Relaxed crystal structures

Mg3Au6Zn (P21/m), relaxed in r2SCAN:
{"group": "P2_1/m", "cell": {"a": 7.811, "b": 4.66, "c": 9.979, "beta": 109.62}, "sites": [["Mg", "2e", 0.0478, 0.25, 0.3863], ["Mg", "2e", 0.276, 0.25, 0.9919], ["Mg", "2e", 0.8541, 0.25, 0.7832], ["Au", "2e", 0.1515, 0.25, 0.6802], ["Au", "2e", 0.3634, 0.25, 0.2975], ["Au", "2e", 0.5509, 0.25, 0.86], ["Au", "2e", 0.6675, 0.25, 0.1668], ["Au", "2e", 0.7476, 0.25, 0.4858], ["Au", "2e", 0.9781, 0.25, 0.083], ["Zn", "2e", 0.4514, 0.25, 0.5808]]}

Mg5Au4Ge (C2/m), relaxed in r2SCAN:
{"group": "C2/m", "cell": {"a": 14.158, "b": 4.59, "c": 5.699, "beta": 106.94}, "sites": [["Ge", "2a", 0, 0, 0], ["Au", "4i", 0.2025, 0, 0.7964], ["Au", "4i", 0.3996, 0, 0.597], ["Mg", "2c", 0, 0, 0.5], ["Mg", "4i", 0.2008, 0, 0.3009], ["Mg", "4i", 0.398, 0, 0.1025]]}

MgAu2In2 (Pmmn), relaxed in r2SCAN:
{"group": "Pmmn", "origin": 2, "cell": {"a": 4.679, "b": 4.693, "c": 9.665}, "sites": [["Mg", "2a", 0.25, 0.25, 0.1713], ["Au", "2b", 0.25, 0.75, 0.0117], ["Au", "2b", 0.25, 0.75, 0.6653], ["In", "2a", 0.25, 0.25, 0.4967], ["In", "2a", 0.25, 0.25, 0.8242]]}

Mg3Au6In (P21/m), relaxed in r2SCAN:
{"group": "P2_1/m", "cell": {"a": 7.911, "b": 4.744, "c": 10.171, "beta": 109.92}, "sites": [["Mg", "2e", 0.0467, 0.25, 0.3797], ["Mg", "2e", 0.2692, 0.25, 0.9837], ["Mg", "2e", 0.8561, 0.25, 0.7885], ["Au", "2e", 0.1405, 0.25, 0.6833], ["Au", "2e", 0.3511, 0.25, 0.2772], ["Au", "2e", 0.5595, 0.25, 0.8791], ["Au", "2e", 0.6698, 0.25, 0.1735], ["Au", "2e", 0.7666, 0.25, 0.4887], ["Au", "2e", 0.9746, 0.25, 0.0801], ["In", "2e", 0.4468, 0.25, 0.5881]]}

Mg3Au6Cd (P21/m), relaxed in r2SCAN:
{"group": "P2_1/m", "cell": {"a": 7.864, "b": 4.726, "c": 10.148, "beta": 110}, "sites": [["Mg", "2e", 0.0497, 0.25, 0.3801], ["Mg", "2e", 0.2705, 0.25, 0.9841], ["Mg", "2e", 0.8553, 0.25, 0.7857], ["Au", "2e", 0.1464, 0.25, 0.683], ["Au", "2e", 0.3531, 0.25, 0.2773], ["Au", "2e", 0.5589, 0.25, 0.876], ["Au", "2e", 0.6665, 0.25, 0.1745], ["Au", "2e", 0.7682, 0.25, 0.4868], ["Au", "2e", 0.9718, 0.25, 0.0797], ["Cd", "2e", 0.4524, 0.25, 0.5811]]}

BaMg2Au3 (Cmcm), relaxed in r2SCAN:
{"group": "Cmcm", "cell": {"a": 11.161, "b": 8.724, "c": 5.926}, "sites": [["Ba", "4c", 0, 0.1849, 0.25], ["Mg", "8e", 0.298, 0, 0], ["Au", "4c", 0, 0.5755, 0.25], ["Au", "8g", 0.188, 0.7851, 0.25]]}

BaMg2Au3 (P6/mmm), relaxed in r2SCAN:
{"group": "P6/mmm", "cell": {"a": 6.16, "c": 4.198}, "sites": [["Ba", "1a", 0, 0, 0], ["Mg", "2c", "1/3", "2/3", 0], ["Au", "3g", 0.5, 0, 0.5]]}

ErMgAu (P-62m), relaxed in r2SCAN:
{"group": "P-62m", "cell": {"a": 7.482, "c": 4.079}, "sites": [["Er", "3f", 0.4113, 0, 0], ["Mg", "3g", 0.7539, 0, 0.5], ["Au", "1a", 0, 0, 0], ["Au", "2d", "1/3", "2/3", 0.5]]}

KMg2Au3 (Cmcm), relaxed in r2SCAN:
{"group": "Cmcm", "cell": {"a": 11.467, "b": 8.364, "c": 6.041}, "sites": [["K", "4c", 0, 0.1609, 0.25], ["Mg", "8e", 0.3122, 0, 0], ["Au", "4c", 0, 0.5969, 0.25], ["Au", "8g", 0.1996, 0.7833, 0.25]]}

Mg3Au6In (P21/m), relaxed in PBEsol:
{"group": "P2_1/m", "cell": {"a": 7.827, "b": 4.727, "c": 10.138, "beta": 110.47}, "sites": [["Mg", "2e", 0.0471, 0.25, 0.3779], ["Mg", "2e", 0.27, 0.25, 0.9819], ["Mg", "2e", 0.8582, 0.25, 0.7866], ["Au", "2e", 0.1452, 0.25, 0.6811], ["Au", "2e", 0.3529, 0.25, 0.2751], ["Au", "2e", 0.562, 0.25, 0.8793], ["Au", "2e", 0.6673, 0.25, 0.1747], ["Au", "2e", 0.7661, 0.25, 0.4858], ["Au", "2e", 0.9706, 0.25, 0.0787], ["In", "2e", 0.4497, 0.25, 0.5867]]}
